Relaxed crystal structures

CuScS2 (P63mc), relaxed in r2SCAN:
{"group": "P6_3mc", "cell": {"a": 3.734, "c": 12.011}, "sites": [["Sc", "2b", "1/3", "2/3", 0], ["S", "2b", "1/3", "2/3", 0.6289], ["S", "2a", 0, 0, 0.3875], ["Cu", "2a", 0, 0, 0.1991]]}

LaCuSe2 (P3m1), relaxed in r2SCAN:
{"group": "P3m1", "cell": {"a": 4.254, "c": 6.532}, "sites": [["La", "1a", 0, 0, 0], ["Se", "1b", "1/3", "2/3", 0.2835], ["Se", "1c", "2/3", "1/3", 0.7538], ["Cu", "1c", "2/3", "1/3", 0.3822]]}

YCu3Sc2S6 (P31m), relaxed in r2SCAN:
{"group": "P31m", "cell": {"a": 6.575, "c": 6.024}, "sites": [["Y", "1a", 0, 0, 0], ["Sc", "2b", "1/3", "2/3", 0.014], ["S", "3c", 0.3373, 0, 0.2748], ["S", "3c", 0.646, 0, 0.7833], ["Cu", "3c", 0.6677, 0, 0.4067]]}

AgCu2Sc3S6 (P31m), relaxed in r2SCAN:
{"group": "P31m", "cell": {"a": 6.546, "c": 6.175}, "sites": [["Sc", "3c", 0.3384, 0, 0], ["S", "3c", 0.6506, 0, 0.2482], ["Ag", "1a", 0, 0, 0.4209], ["S", "1a", 0, 0, 0.8086], ["Cu", "2b", "1/3", "2/3", 0.4063], ["S", "2b", "1/3", "2/3", 0.7758]]}

YCuSeS (P3m1), relaxed in r2SCAN:
{"group": "P3m1", "cell": {"a": 3.956, "c": 6.335}, "sites": [["Y", "1a", 0, 0, 0], ["S", "1b", "1/3", "2/3", 0.26], ["Se", "1c", "2/3", "1/3", 0.7491], ["Cu", "1c", "2/3", "1/3", 0.3671]]}

Cu2ZnTiS4 (I-4), relaxed in r2SCAN:
{"group": "I-4", "cell": {"a": 5.322, "c": 10.638}, "sites": [["Cu", "2a", 0, 0, 0], ["Cu", "2c", 0, 0.5, 0.25], ["Zn", "2d", 0, 0.5, 0.75], ["Ti", "2b", 0, 0, 0.5], ["S", "8g", 0.2474, 0.2533, 0.1241]]}

Cu2MgTiS4 (I-4), relaxed in r2SCAN:
{"group": "I-4", "cell": {"a": 5.377, "c": 10.835}, "sites": [["Cu", "2a", 0, 0, 0], ["Cu", "2c", 0, 0.5, 0.25], ["Mg", "2d", 0, 0.5, 0.75], ["Ti", "2b", 0, 0, 0.5], ["S", "8g", 0.2403, 0.2631, 0.1199]]}

Cu2CdTiS4 (Pc), relaxed in r2SCAN:
{"group": "Pn", "cell": {"a": 7.643, "b": 6.635, "c": 6.35, "beta": 89.61}, "sites": [["Cu", "2a", 0.25, 0.3247, 0], ["Cd", "2a", 0.7488, 0.3338, -0.0024], ["Cu", "2a", 0.001, 0.8375, -0.0038], ["Ti", "2a", 0.4972, 0.8324, -0.0088], ["S", "2a", 0.251, 0.307, 0.3593], ["S", "2a", 0.7482, 0.3425, 0.3982], ["S", "2a", 0.9823, 0.849, 0.3557], ["S", "2a", 0.5181, 0.8431, 0.3492]]}

YCu3Sc2S6 (Pnma), relaxed in r2SCAN:
{"group": "Pnma", "cell": {"a": 12.929, "b": 11.487, "c": 6.141}, "sites": [["Y", "4c", 0.1399, 0.25, -0.0093], ["Sc", "8d", 0.1311, 0.5832, -0.0023], ["Cu", "4c", 0.4539, 0.25, 0.1238], ["Cu", "8d", 0.4511, 0.583, 0.1146], ["S", "4c", 0.2955, 0.25, 0.284], ["S", "8d", 0.2893, 0.5721, 0.2577], ["S", "4c", 0.4573, 0.25, 0.7454], ["S", "8d", 0.4605, 0.5805, 0.7356]]}

YCu3Sc2S6 (P2/m), relaxed in r2SCAN:
{"group": "P2/m", "cell": {"a": 6.562, "b": 11.372, "c": 6.085, "beta": 89.78}, "sites": [["Y", "1a", 0, 0, 0], ["Y", "1e", 0.5, 0.5, 0], ["Sc", "2i", 0, 0.3331, 0], ["Sc", "2j", 0.5, 0.1664, 0], ["S", "2m", 0.3449, 0, 0.2407], ["S", "4o", 0.3283, 0.3261, 0.2419], ["S", "2n", 0.844, 0.5, 0.2476], ["S", "4o", 0.8261, 0.171, 0.244], ["Cu", "2m", 0.6779, 0, 0.3823], ["Cu", "4o", 0.6741, 0.3362, 0.3823]]}

YCu3Sc2S6 (R3), relaxed in r2SCAN:
{"group": "R3", "cell": {"a": 6.574, "c": 18.075}, "sites": [["Y", "3a", 0, 0, 0], ["Sc", "3a", 0, 0, 0.3381], ["Sc", "3a", 0, 0, 0.6706], ["S", "9b", 0.3402, 0.0017, 0.0913], ["S", "9b", 0.6457, -0.001, 0.9275], ["Cu", "9b", 0.6693, -0.002, 0.1353]]}
